Relaxed structures from a DFT study of cyclo[C(CCH2)CCHCHCH] adsorbed on Ni/Si-terminated NiSi(111)

They can include metastable forms and reference structures, such as a clean host or a free molecule. Learned potentials proposed many of the starting structures, and made any amorphous part.

A slab (C7H5Ni42Si48), relaxed in rev-vdW-DF2 with the first 51 atoms held:
102
Lattice="12.2077 0 0 -3.6401 9.4845 0 0 0 27.5" pbc="T T F"
Si 10.925 0.632 6
Si 5.643 3.794 6
Si 0.36 6.955 6
Ni 10.224 2.833 6.214
Ni 4.942 5.995 6.214
Ni -0.341 9.156 6.214
Si 5.426 0.475 6.349
Si 0.144 3.637 6.349
Si 7.069 6.798 6.349
Si 1.746 1.488 6.425
Si 8.671 4.65 6.425
Si 3.389 7.811 6.425
Ni 3.874 2.291 6.56
Ni -1.409 5.453 6.56
Ni 5.516 8.614 6.56
Si 8.455 1.331 6.774
Si 3.172 4.492 6.774
Si -2.11 7.654 6.774
Ni 6.365 2.25 7.511
Ni 1.083 5.412 7.511
Ni 8.008 8.573 7.511
Ni -0.119 1.743 7.78
Ni 6.806 4.905 7.78
Ni 1.523 8.066 7.78
Si 9.998 2.662 8.517
Si 4.716 5.824 8.517
Si -0.567 8.985 8.517
Ni 2.372 1.702 8.731
Ni 9.297 4.863 8.731
Ni 4.015 8.025 8.731
Si 6.102 0.357 8.942
Si 4.499 2.505 8.866
Si 0.82 3.518 8.942
Si -0.783 5.667 8.866
Si 7.745 6.68 8.942
Si 6.142 8.828 8.866
Ni 8.229 1.16 9.077
Ni 2.947 4.321 9.077
Ni -2.336 7.483 9.077
Si 0.603 0.2 9.291
Si 7.528 3.361 9.291
Si 2.246 6.522 9.291
Ni 10.721 1.119 10.028
Ni 5.438 4.28 10.028
Ni 0.156 7.441 10.028
Ni 4.236 0.612 10.296
Ni -1.046 3.773 10.296
Ni 5.879 6.934 10.296
Si 2.147 1.531 11.033
Si 9.072 4.692 11.033
Si 3.789 7.854 11.033
Ni 6.73 0.54 11.236
Ni 8.36 6.889 11.225
Si 8.871 1.332 11.419
Si 5.189 2.36 11.45
Ni 1.398 3.737 11.388
Si 3.555 4.498 11.401
Si -0.129 5.555 11.431
Si -1.711 7.667 11.41
Si 6.812 8.697 11.484
Ni 7.324 3.145 11.554
Ni 2.037 6.328 11.58
Ni -3.263 9.482 11.587
Si -0.336 2.196 11.796
Si 6.637 5.38 11.816
Si 1.313 8.546 11.795
Ni 9.766 3.133 12.535
Ni 4.5 6.295 12.516
Ni -0.811 9.443 12.54
Ni 3.291 2.562 12.795
Ni -2.024 5.796 12.822
Ni 4.918 8.952 12.857
Si 6.534 0.253 13.644
Ni 0.455 5.738 13.589
Si 8.177 6.644 13.617
Ni 5.753 2.483 13.682
Ni 7.339 8.839 13.737
Si 4.355 4.318 13.838
Si 7.873 3.199 13.939
Si 2.602 6.48 13.946
Si 0.919 0.066 13.952
Si 9.494 1.248 14.047
Ni -0.504 1.851 14.002
Si 1.369 3.339 14.01
Si -1.086 7.555 14.032
Ni 1.103 8.213 13.986
Si -1 4.082 14.064
Ni 6.49 5.037 14.053
Si 4.174 0.932 14.233
Si 5.75 7.266 14.232
C 3.225 5.087 15.194
C 2.155 4.093 15.64
C 5.548 6.178 15.714
C 4.283 5.492 16.131
H 2.622 3.27 16.215
H 1.37 4.547 16.268
C 6.382 6.191 16.887
H 7.368 6.651 16.939
C 4.42 5.151 17.474
C 5.696 5.582 17.933
H 3.681 4.612 18.063
H 6.073 5.454 18.946

A slab (C7H5Ni42Si48), relaxed in rev-vdW-DF2 with the first 51 atoms held:
102
Lattice="12.2077 0 0 -3.6401 9.4845 0 0 0 27.5" pbc="T T F"
Si 10.925 0.632 6
Si 5.643 3.794 6
Si 0.36 6.955 6
Ni 10.224 2.833 6.214
Ni 4.942 5.995 6.214
Ni -0.341 9.156 6.214
Si 5.426 0.475 6.349
Si 0.144 3.637 6.349
Si 7.069 6.798 6.349
Si 1.746 1.488 6.425
Si 8.671 4.65 6.425
Si 3.389 7.811 6.425
Ni 3.874 2.291 6.56
Ni -1.409 5.453 6.56
Ni 5.516 8.614 6.56
Si 8.455 1.331 6.774
Si 3.172 4.492 6.774
Si -2.11 7.654 6.774
Ni 6.365 2.25 7.511
Ni 1.083 5.412 7.511
Ni 8.008 8.573 7.511
Ni -0.119 1.743 7.78
Ni 6.806 4.905 7.78
Ni 1.523 8.066 7.78
Si 9.998 2.662 8.517
Si 4.716 5.824 8.517
Si -0.567 8.985 8.517
Ni 2.372 1.702 8.731
Ni 9.297 4.863 8.731
Ni 4.015 8.025 8.731
Si 6.102 0.357 8.942
Si 4.499 2.505 8.866
Si 0.82 3.518 8.942
Si -0.783 5.667 8.866
Si 7.745 6.68 8.942
Si 6.142 8.828 8.866
Ni 8.229 1.16 9.077
Ni 2.947 4.321 9.077
Ni -2.336 7.483 9.077
Si 0.603 0.2 9.291
Si 7.528 3.361 9.291
Si 2.246 6.522 9.291
Ni 10.721 1.119 10.028
Ni 5.438 4.28 10.028
Ni 0.156 7.441 10.028
Ni 4.236 0.612 10.296
Ni -1.046 3.773 10.296
Ni 5.879 6.934 10.296
Si 2.147 1.531 11.033
Si 9.072 4.692 11.033
Si 3.789 7.854 11.033
Ni 6.693 0.553 11.348
Ni 1.452 3.738 11.25
Ni 8.336 6.879 11.32
Si 8.82 1.339 11.397
Si 5.157 2.383 11.45
Si 3.591 4.511 11.436
Si -1.711 7.625 11.426
Si 6.808 8.698 11.418
Si -0.109 5.525 11.484
Ni 7.309 3.161 11.584
Ni 2.016 6.308 11.573
Ni -3.228 9.482 11.595
Si -0.259 2.227 11.706
Si 6.577 5.374 11.798
Si 1.329 8.517 11.787
Ni 9.822 3.109 12.424
Ni -0.76 9.408 12.514
Ni 4.479 6.301 12.588
Ni 3.3 2.591 12.843
Ni -1.991 5.689 12.851
Ni 4.978 8.971 12.874
Ni 7.455 8.685 13.601
Ni 5.733 2.447 13.661
Si 1.315 3.469 13.686
Si 8.17 6.446 13.702
Si 9.89 1.187 13.774
Ni -0.152 1.688 13.835
Ni 0.398 5.586 13.763
Si 6.498 0.223 13.857
Si 7.835 3.221 13.929
Si 2.534 6.325 13.912
Ni 6.37 4.995 13.999
Si -1.026 7.442 14.023
Ni 1.132 8.127 13.968
Si -2.627 9.23 13.992
Si 4.198 4.353 14.052
Si 4.155 0.872 14.248
Si -1.167 3.907 14.242
Si 5.787 7.257 14.295
C 4.305 9.419 15.034
C 8.969 2.299 15.187
C 8.672 0.99 15.743
C 4.667 8.133 15.741
C 9.998 3.271 15.789
H 3.854 7.409 15.921
H 9.514 4.127 16.289
H 10.665 2.779 16.512
C 9.329 0.398 16.881
C 5.462 8.532 16.895
H 9.929 0.952 17.6
H 5.835 7.832 17.642

A slab (C7H5Ni42Si48), relaxed in rev-vdW-DF2 with the first 51 atoms held:
102
Lattice="12.2077 0 0 -3.6401 9.4845 0 0 0 27.5" pbc="T T F"
Si 10.925 0.632 6
Si 5.643 3.794 6
Si 0.36 6.955 6
Ni 10.224 2.833 6.214
Ni 4.942 5.995 6.214
Ni -0.341 9.156 6.214
Si 5.426 0.475 6.349
Si 0.144 3.637 6.349
Si 7.069 6.798 6.349
Si 1.746 1.488 6.425
Si 8.671 4.65 6.425
Si 3.389 7.811 6.425
Ni 3.874 2.291 6.56
Ni -1.409 5.453 6.56
Ni 5.516 8.614 6.56
Si 8.455 1.331 6.774
Si 3.172 4.492 6.774
Si -2.11 7.654 6.774
Ni 6.365 2.25 7.511
Ni 1.083 5.412 7.511
Ni 8.008 8.573 7.511
Ni -0.119 1.743 7.78
Ni 6.806 4.905 7.78
Ni 1.523 8.066 7.78
Si 9.998 2.662 8.517
Si 4.716 5.824 8.517
Si -0.567 8.985 8.517
Ni 2.372 1.702 8.731
Ni 9.297 4.863 8.731
Ni 4.015 8.025 8.731
Si 6.102 0.357 8.942
Si 4.499 2.505 8.866
Si 0.82 3.518 8.942
Si -0.783 5.667 8.866
Si 7.745 6.68 8.942
Si 6.142 8.828 8.866
Ni 8.229 1.16 9.077
Ni 2.947 4.321 9.077
Ni -2.336 7.483 9.077
Si 0.603 0.2 9.291
Si 7.528 3.361 9.291
Si 2.246 6.522 9.291
Ni 10.721 1.119 10.028
Ni 5.438 4.28 10.028
Ni 0.156 7.441 10.028
Ni 4.236 0.612 10.296
Ni -1.046 3.773 10.296
Ni 5.879 6.934 10.296
Si 2.147 1.531 11.033
Si 9.072 4.692 11.033
Si 3.789 7.854 11.033
Ni 6.73 0.541 11.236
Ni 8.361 6.889 11.224
Si 8.871 1.331 11.419
Si 5.189 2.36 11.449
Ni 1.398 3.737 11.386
Si 3.555 4.498 11.402
Si -0.128 5.555 11.431
Si -1.71 7.667 11.41
Si 6.813 8.696 11.484
Ni 7.324 3.145 11.554
Ni 2.038 6.328 11.581
Ni -3.263 9.482 11.586
Si -0.335 2.195 11.796
Si 6.637 5.381 11.814
Si 1.313 8.546 11.795
Ni 9.767 3.133 12.535
Ni 4.5 6.295 12.517
Ni -0.81 9.443 12.54
Ni 3.291 2.562 12.795
Ni -2.023 5.796 12.822
Ni 4.919 8.951 12.857
Si 6.535 0.251 13.645
Ni 0.456 5.737 13.589
Si 8.178 6.644 13.615
Ni 5.754 2.482 13.681
Ni 7.34 8.838 13.738
Si 4.356 4.316 13.837
Si 7.875 3.196 13.939
Si 0.92 0.065 13.952
Si 9.496 1.247 14.048
Ni -0.502 1.85 14.002
Si 1.369 3.34 14.01
Si 2.603 6.476 13.951
Si -1.085 7.554 14.032
Ni 1.105 8.211 13.986
Si -0.999 4.082 14.066
Ni 6.492 5.034 14.05
Si 4.176 0.931 14.232
Si 5.75 7.264 14.233
C 3.227 5.084 15.198
C 2.158 4.088 15.642
C 5.556 6.169 15.711
C 4.294 5.478 16.131
H 2.626 3.261 16.211
H 1.374 4.54 16.273
C 6.403 6.161 16.874
H 7.391 6.617 16.921
C 4.447 5.113 17.466
C 5.73 5.534 17.917
H 3.716 4.564 18.056
H 6.119 5.386 18.923

A slab (C7H5Ni42Si48), relaxed in rev-vdW-DF2 with the first 51 atoms held:
102
Lattice="12.2077 0 0 -3.6401 9.4845 0 0 0 27.5" pbc="T T F"
Si 10.925 0.632 6
Si 5.643 3.794 6
Si 0.36 6.955 6
Ni 10.224 2.833 6.214
Ni 4.942 5.995 6.214
Ni -0.341 9.156 6.214
Si 5.426 0.475 6.349
Si 0.144 3.637 6.349
Si 7.069 6.798 6.349
Si 1.746 1.488 6.425
Si 8.671 4.65 6.425
Si 3.389 7.811 6.425
Ni 3.874 2.291 6.56
Ni -1.409 5.453 6.56
Ni 5.516 8.614 6.56
Si 8.455 1.331 6.774
Si 3.172 4.492 6.774
Si -2.11 7.654 6.774
Ni 6.365 2.25 7.511
Ni 1.083 5.412 7.511
Ni 8.008 8.573 7.511
Ni -0.119 1.743 7.78
Ni 6.806 4.905 7.78
Ni 1.523 8.066 7.78
Si 9.998 2.662 8.517
Si 4.716 5.824 8.517
Si -0.567 8.985 8.517
Ni 2.372 1.702 8.731
Ni 9.297 4.863 8.731
Ni 4.015 8.025 8.731
Si 6.102 0.357 8.942
Si 4.499 2.505 8.866
Si 0.82 3.518 8.942
Si -0.783 5.667 8.866
Si 7.745 6.68 8.942
Si 6.142 8.828 8.866
Ni 8.229 1.16 9.077
Ni 2.947 4.321 9.077
Ni -2.336 7.483 9.077
Si 0.603 0.2 9.291
Si 7.528 3.361 9.291
Si 2.246 6.522 9.291
Ni 10.721 1.119 10.028
Ni 5.438 4.28 10.028
Ni 0.156 7.441 10.028
Ni 4.236 0.612 10.296
Ni -1.046 3.773 10.296
Ni 5.879 6.934 10.296
Si 2.147 1.531 11.033
Si 9.072 4.692 11.033
Si 3.789 7.854 11.033
Ni 6.705 0.54 11.23
Ni 8.384 6.899 11.163
Si 8.851 1.335 11.441
Ni 1.401 3.736 11.401
Si 3.545 4.506 11.424
Si -0.08 5.572 11.384
Si -1.712 7.706 11.362
Si 5.173 2.375 11.468
Si 6.796 8.675 11.529
Ni 0.361 0.013 11.573
Ni 7.312 3.175 11.59
Si 6.68 5.395 11.75
Ni 2.077 6.386 11.695
Si -0.368 2.198 11.786
Si 1.246 8.57 11.856
Ni 4.597 6.258 12.475
Ni 9.733 3.143 12.589
Ni -0.879 9.432 12.64
Ni -1.958 5.807 12.729
Ni 3.292 2.58 12.833
Ni 4.882 8.866 12.945
Si 8.263 6.69 13.521
Si 6.501 0.382 13.581
Ni 0.49 5.642 13.569
Ni 5.684 2.542 13.74
Si 3.152 7.383 13.822
Ni 7.339 8.907 13.76
Si 0.864 0.216 13.92
Si 1.313 3.183 13.877
Si 4.301 4.409 13.935
Ni 6.502 5.031 13.937
Ni -0.601 1.948 14.012
Si 7.829 3.16 14.007
Si 9.434 1.25 14.058
Si -1.226 7.497 14.144
Ni 1.008 8.198 14.109
Si -1.193 4.163 14.235
Si 4.118 0.953 14.293
Si 5.966 7.19 14.367
C 1.677 4.627 15.007
C 3.092 5.031 15.311
C -0.647 5.449 15.521
C 2.991 6.552 15.546
C 0.778 5.602 15.568
C 1.506 6.872 15.783
C -1.449 6.639 15.899
H 9.697 6.441 16.087
H 3.413 4.49 16.227
H 3.676 6.952 16.306
H 1.247 7.525 16.625
H -1.011 7.223 16.72

A slab (C7H5Ni42Si48), relaxed in rev-vdW-DF2 with the first 51 atoms held:
102
Lattice="12.2077 0 0 -3.6401 9.4845 0 0 0 27.5" pbc="T T F"
Si 10.925 0.632 6
Si 5.643 3.794 6
Si 0.36 6.955 6
Ni 10.224 2.833 6.214
Ni 4.942 5.995 6.214
Ni -0.341 9.156 6.214
Si 5.426 0.475 6.349
Si 0.144 3.637 6.349
Si 7.069 6.798 6.349
Si 1.746 1.488 6.425
Si 8.671 4.65 6.425
Si 3.389 7.811 6.425
Ni 3.874 2.291 6.56
Ni -1.409 5.453 6.56
Ni 5.516 8.614 6.56
Si 8.455 1.331 6.774
Si 3.172 4.492 6.774
Si -2.11 7.654 6.774
Ni 6.365 2.25 7.511
Ni 1.083 5.412 7.511
Ni 8.008 8.573 7.511
Ni -0.119 1.743 7.78
Ni 6.806 4.905 7.78
Ni 1.523 8.066 7.78
Si 9.998 2.662 8.517
Si 4.716 5.824 8.517
Si -0.567 8.985 8.517
Ni 2.372 1.702 8.731
Ni 9.297 4.863 8.731
Ni 4.015 8.025 8.731
Si 6.102 0.357 8.942
Si 4.499 2.505 8.866
Si 0.82 3.518 8.942
Si -0.783 5.667 8.866
Si 7.745 6.68 8.942
Si 6.142 8.828 8.866
Ni 8.229 1.16 9.077
Ni 2.947 4.321 9.077
Ni -2.336 7.483 9.077
Si 0.603 0.2 9.291
Si 7.528 3.361 9.291
Si 2.246 6.522 9.291
Ni 10.721 1.119 10.028
Ni 5.438 4.28 10.028
Ni 0.156 7.441 10.028
Ni 4.236 0.612 10.296
Ni -1.046 3.773 10.296
Ni 5.879 6.934 10.296
Si 2.147 1.531 11.033
Si 9.072 4.692 11.033
Si 3.789 7.854 11.033
Ni 6.724 0.575 11.237
Ni 1.439 3.709 11.224
Ni 8.371 6.877 11.196
Si 8.868 1.35 11.418
Si 3.572 4.514 11.407
Si -1.707 7.665 11.439
Si 5.172 2.383 11.458
Si -0.121 5.521 11.502
Si 6.818 8.687 11.488
Ni 0.396 0.002 11.595
Ni 7.309 3.167 11.573
Ni 2.022 6.329 11.575
Si 1.354 8.551 11.743
Si -0.334 2.229 11.796
Si 6.61 5.387 11.786
Ni 4.489 6.299 12.539
Ni 9.759 3.151 12.557
Ni -0.811 9.447 12.587
Ni 3.273 2.627 12.822
Ni -1.993 5.815 12.903
Ni 4.92 8.955 12.85
Si 6.526 0.298 13.638
Si 1.256 3.438 13.633
Si 8.161 6.601 13.561
Ni 5.714 2.522 13.672
Ni 0.45 5.675 13.737
Ni 7.373 8.882 13.695
Si 7.842 3.231 13.936
Si 2.592 6.315 13.945
Ni 1.209 8.146 13.893
Si 0.945 0.194 14.012
Ni -0.55 1.914 13.994
Si 4.216 4.382 14.015
Ni 6.407 5.034 13.976
Si 9.468 1.251 14.052
Si -0.977 7.533 14.103
Si 4.144 0.935 14.215
Si 5.845 7.256 14.22
Si -1.104 4.108 14.261
C -1.915 8.519 15.468
C 3.63 0.795 16.014
H 8.568 7.164 16.045
C 2.419 0.051 16.334
C -2.965 7.97 16.324
H 5.314 1.93 16.674
C 4.426 1.358 16.953
C 1.719 0.113 17.531
C -2.965 8.631 17.532
H 4.225 1.255 18.023
H 1.942 0.8 18.346
H 8.55 8.451 18.352
